Relaxed structures: F-43m GaN(110) on Pnma SrSnO3(001)

3 cells of GaN(110) on 1 of SrSnO3(001), with [1-1-2] along [100]; the film is strained by +3.9% and +3.8% in the plane and −1.6% along its normal. The learned potential PET-MAD placed the film on the substrate, for up to three pairs of terminations. DFT then relaxed up to 6 Å on each side of the interface, with the rest of the substrate held and the rest of the film rigid, and the same atoms of each slab alone.

The interface (36 Ga, 36 N, 42 O, 14 Sn and 14 Sr atoms), relaxed in r2SCAN+rVV10:
142
Lattice="5.7189 0 0 0 8.081 0 0 0 51.2" pbc="T T F"
O 3.877 4.15 6.726
O 1.741 7.946 6.828
O 0.167 2.074 7.491
Sr 2.769 2.086 7.624
Sr 2.857 6.077 7.819
Sn 5.439 4.011 7.916
Sn 0.165 0.056 7.955
O 5.6 6.061 8.162
O 4.072 0.272 8.936
O 1.373 3.887 9.226
O 4.222 3.526 9.401
O 1.148 0.187 9.698
O 2.856 6.059 10.346
Sn 2.881 0.006 10.73
Sn 2.849 4.03 10.743
Sr 5.653 2.052 10.763
Sr 0.142 6.07 10.771
O 2.812 2.007 11.155
O 4.475 4.323 11.99
O 4.475 7.799 11.99
O 1.615 4.323 12.364
O 1.615 7.799 12.364
O 0.071 2.02 13.226
Sn 0 0 13.607
Sr 2.712 2.02 13.636
Sn 0 4.04 13.607
Sr 3.007 6.061 13.578
O 5.648 6.061 13.987
O 4.103 0.282 14.849
O 4.103 3.758 14.849
O 1.244 0.282 15.223
O 1.244 3.758 15.223
O 2.789 6.061 16.085
Sr 5.571 2.02 16.437
Sn 2.859 0 16.466
Sn 2.859 4.04 16.466
Sr 0.148 6.061 16.495
O 2.93 2.02 16.846
O 4.475 4.323 17.708
O 4.475 7.799 17.708
O 1.615 4.323 18.083
O 1.615 7.799 18.083
O 0.071 2.02 18.944
Sn 0 0 19.325
Sn 0 4.04 19.325
Sr 3.007 6.061 19.296
Sr 2.712 2.02 19.354
O 5.648 6.061 19.705
O 4.103 0.282 20.567
O 4.103 3.758 20.567
O 1.274 3.725 20.858
O 1.239 0.209 20.978
O 2.89 6.065 21.802
Sr 5.588 1.986 22.1
Sn 2.806 4.062 22.151
Sr 0.035 6.126 22.19
Sn 2.872 8.065 22.217
O 2.87 2.031 22.449
O 4.519 7.851 23.414
O 1.339 4.486 23.512
O 4.222 4.258 23.709
O 1.598 7.811 23.915
O 0.019 2.03 24.553
Sr 2.984 2.067 24.849
Sn 0.081 3.995 25.042
Sr 2.876 5.993 25.01
Sn 0.04 0.097 25.225
O 5.595 6.026 25.693
O 3.94 0.275 25.986
O 1.813 3.74 26.052
N 1.15 0.76 27.181
N 4.999 3.57 27.225
Ga 1.076 2.779 27.474
Ga 4.88 5.518 27.488
N 3.096 6.17 27.504
Ga 2.983 8.059 27.526
Ga 0.17 0.11 28.833
Ga 3.984 2.818 28.802
N 4.027 0.836 28.922
N 2.114 3.453 28.949
Ga 2.083 5.457 28.907
N 0.236 6.21 28.923
N 1.153 0.79 30.42
N 4.967 3.499 30.408
Ga 3.045 0.107 30.478
Ga 1.127 2.788 30.485
Ga 4.938 5.507 30.471
N 3.061 6.183 30.494
Ga 0.181 0.105 32.002
N 4.021 0.806 32.022
Ga 3.994 2.809 31.992
N 2.108 3.49 32.025
Ga 2.083 5.496 32.025
N 0.204 6.186 32.022
Ga 3.038 0.109 33.572
N 1.154 0.798 33.572
Ga 1.132 2.803 33.572
N 4.967 3.492 33.572
Ga 4.944 5.497 33.572
N 3.061 6.186 33.572
Ga 0.179 0.109 35.136
N 4.014 0.798 35.136
Ga 3.991 2.803 35.136
N 2.107 3.492 35.136
Ga 2.085 5.497 35.136
N 0.201 6.186 35.136
Ga 3.038 0.109 36.7
N 1.154 0.798 36.7
Ga 1.132 2.803 36.7
N 4.967 3.492 36.7
Ga 4.944 5.497 36.7
N 3.061 6.186 36.7
Ga 0.179 0.109 38.264
N 4.014 0.798 38.264
Ga 3.991 2.803 38.264
N 2.107 3.492 38.264
Ga 2.085 5.497 38.264
N 0.201 6.186 38.264
Ga 3.038 0.109 39.828
N 1.154 0.798 39.828
Ga 1.132 2.803 39.828
N 4.967 3.492 39.828
Ga 4.944 5.497 39.828
N 3.061 6.186 39.828
Ga 0.171 0.103 41.363
N 4.005 0.791 41.39
Ga 3.983 2.797 41.363
N 2.099 3.484 41.39
Ga 2.077 5.49 41.363
N 0.192 6.178 41.39
Ga 3.02 0.095 43.003
N 1.167 0.805 42.968
Ga 1.114 2.789 43.003
N 4.979 3.498 42.968
Ga 4.926 5.482 43.003
N 3.073 6.192 42.968
Ga 3.799 2.665 44.262
Ga 1.893 5.359 44.262
Ga 5.705 8.053 44.262
N 4.061 0.828 44.468
N 2.155 3.522 44.468
N 0.249 6.216 44.468

The strained slab of F-43m GaN(110) alone (36 Ga and 36 N atoms), relaxed in r2SCAN+rVV10:
72
Lattice="5.7189 0 0 0 8.081 0 0 0 30.24" pbc="T T F"
N 1.187 0.831 6.572
N 4.999 3.525 6.572
N 3.093 6.218 6.572
Ga 0.928 2.67 6.774
Ga 4.741 5.363 6.774
Ga 2.835 8.057 6.774
Ga 0.152 0.101 8.041
Ga 3.964 2.794 8.042
Ga 2.058 5.488 8.042
N 4.017 0.811 8.074
N 2.111 3.504 8.074
N 0.204 6.198 8.074
Ga 3.021 0.108 9.674
N 1.137 0.797 9.655
Ga 1.114 2.802 9.674
N 4.949 3.491 9.655
Ga 4.927 5.496 9.674
N 3.043 6.184 9.655
Ga 0.168 0.114 11.209
N 4.004 0.803 11.214
Ga 3.981 2.808 11.209
N 2.097 3.497 11.214
Ga 2.074 5.501 11.209
N 0.191 6.191 11.214
Ga 3.025 0.113 12.772
N 1.141 0.802 12.772
Ga 1.118 2.807 12.772
N 4.953 3.495 12.772
Ga 4.931 5.5 12.772
N 3.047 6.189 12.772
Ga 0.165 0.113 14.336
N 4 0.802 14.336
Ga 3.978 2.807 14.336
N 2.094 3.495 14.336
Ga 2.071 5.5 14.336
N 0.187 6.189 14.336
Ga 3.025 0.113 15.9
N 1.141 0.802 15.9
Ga 1.118 2.807 15.9
N 4.953 3.495 15.9
Ga 4.931 5.5 15.9
N 3.047 6.189 15.9
Ga 0.165 0.113 17.464
N 4 0.802 17.464
Ga 3.978 2.807 17.464
N 2.094 3.495 17.464
Ga 2.071 5.5 17.464
N 0.187 6.189 17.464
Ga 3.025 0.113 19.028
N 1.141 0.802 19.028
Ga 1.118 2.807 19.028
N 4.953 3.495 19.028
Ga 4.931 5.5 19.028
N 3.047 6.189 19.028
Ga 0.157 0.107 20.563
N 3.991 0.794 20.591
Ga 3.97 2.8 20.563
N 2.085 3.488 20.591
Ga 2.063 5.494 20.563
N 0.179 6.182 20.591
Ga 3.007 0.099 22.203
N 1.153 0.808 22.168
Ga 1.1 2.792 22.203
N 4.966 3.502 22.168
Ga 4.913 5.486 22.203
N 3.059 6.196 22.168
Ga 3.785 2.669 23.462
Ga 1.879 5.362 23.462
Ga 5.692 8.056 23.462
N 4.048 0.832 23.668
N 2.142 3.526 23.668
N 0.235 6.219 23.668

The interface (36 Ga, 36 N, 42 O, 14 Sn and 14 Sr atoms), relaxed in r2SCAN+rVV10:
142
Lattice="5.7189 0 0 0 8.081 0 0 0 51.2" pbc="T T F"
O 1.72 4.113 6.804
O 1.72 8.008 6.804
O 5.391 2.02 7.381
Sr 2.829 2.022 7.521
Sr 2.865 6.062 7.724
Sn 0.104 0.051 7.889
Sn 0.104 3.989 7.888
O 5.427 6.061 7.98
O 4.044 0.218 8.942
O 4.045 3.822 8.943
O 1.123 0.256 9.61
O 1.123 3.783 9.61
O 2.738 6.06 10.255
Sn 2.857 4.04 10.65
Sn 2.858 -0.001 10.65
Sr 5.521 2.021 10.703
Sr 0.133 6.061 10.701
O 2.976 2.02 11.037
O 4.475 4.323 11.908
O 4.475 7.799 11.908
O 1.615 4.323 12.283
O 1.615 7.799 12.283
O 0.071 2.02 13.145
Sn 0 0 13.525
Sn 0 4.04 13.525
Sr 3.007 6.061 13.496
Sr 2.712 2.02 13.554
O 5.648 6.061 13.906
O 4.103 0.282 14.767
O 4.103 3.758 14.767
O 1.244 0.282 15.142
O 1.244 3.758 15.142
O 2.789 6.061 16.004
Sn 2.859 0 16.384
Sr 5.571 2.02 16.355
Sn 2.859 4.04 16.384
Sr 0.148 6.061 16.413
O 2.93 2.02 16.765
O 4.475 4.323 17.626
O 4.475 7.799 17.626
O 1.615 4.323 18.001
O 1.615 7.799 18.001
O 0.071 2.02 18.863
Sn 0 0 19.243
Sn 0 4.04 19.243
Sr 3.007 6.061 19.214
Sr 2.712 2.02 19.272
O 5.648 6.061 19.624
O 4.103 0.282 20.485
O 4.103 3.758 20.485
O 1.275 0.292 20.84
O 1.246 3.738 20.859
O 2.744 6.064 21.716
Sr 5.573 1.961 22.036
Sn 2.869 4.055 22.07
Sr 0.168 6.105 22.088
Sn 2.839 0.005 22.154
O 2.974 2.041 22.485
O 4.471 4.434 23.34
O 4.514 7.724 23.283
O 1.607 4.324 23.712
O 1.454 7.777 23.703
O 0.148 2.033 24.493
Sr 2.993 6.051 24.831
Sr 2.61 2.228 24.931
Sn 0.005 4.06 24.911
Sn 5.528 0.096 25.075
O 3.489 0.196 25.574
O 0.321 6.056 25.66
O 4.194 3.635 26.068
N 1.195 3.551 27.115
N 5.322 0.752 27.265
Ga 5.169 2.728 27.422
Ga 1.275 5.486 27.4
N 3.06 6.16 27.394
Ga 3.463 8.021 27.415
Ga 2.27 2.813 28.709
Ga 0.496 0.07 28.821
N 2.346 0.817 28.771
Ga 4.118 5.44 28.801
N 4.133 3.445 28.885
N 0.269 6.178 28.872
N 1.303 3.471 30.328
Ga 3.281 0.092 30.382
N 5.169 0.775 30.364
Ga 5.143 2.773 30.41
Ga 1.317 5.479 30.394
N 3.195 6.17 30.409
Ga 0.397 0.086 31.938
N 2.279 0.786 31.924
Ga 2.288 2.79 31.91
Ga 4.19 5.481 31.938
N 4.168 3.476 31.951
N 0.351 6.166 31.95
Ga 3.245 0.091 33.492
N 5.129 0.78 33.492
Ga 5.152 2.785 33.492
N 1.317 3.474 33.492
Ga 1.339 5.479 33.492
N 3.223 6.168 33.492
Ga 0.386 0.091 35.056
N 2.27 0.78 35.056
Ga 2.292 2.785 35.056
N 4.176 3.474 35.056
Ga 4.199 5.479 35.056
N 0.364 6.168 35.056
Ga 3.245 0.091 36.62
N 5.129 0.78 36.62
Ga 5.152 2.785 36.62
N 1.317 3.474 36.62
Ga 1.339 5.479 36.62
N 3.223 6.168 36.62
Ga 0.386 0.091 38.184
N 2.27 0.78 38.184
Ga 2.292 2.785 38.184
N 4.176 3.474 38.184
Ga 4.199 5.479 38.184
N 0.364 6.168 38.184
Ga 3.245 0.091 39.748
N 5.129 0.78 39.748
Ga 5.152 2.785 39.748
N 1.317 3.474 39.748
Ga 1.339 5.479 39.748
N 3.223 6.168 39.748
Ga 0.394 0.085 41.283
N 2.279 0.773 41.311
Ga 2.3 2.779 41.283
N 4.185 3.466 41.311
Ga 4.207 5.473 41.283
N 0.372 6.16 41.311
Ga 3.263 0.077 42.923
N 5.117 0.787 42.888
Ga 5.17 2.771 42.923
N 1.304 3.48 42.888
Ga 1.357 5.465 42.923
N 3.211 6.174 42.888
Ga 2.484 2.647 44.182
Ga 4.391 5.341 44.182
Ga 0.578 8.035 44.182
N 2.222 0.81 44.389
N 4.128 3.504 44.389
N 0.316 6.198 44.389
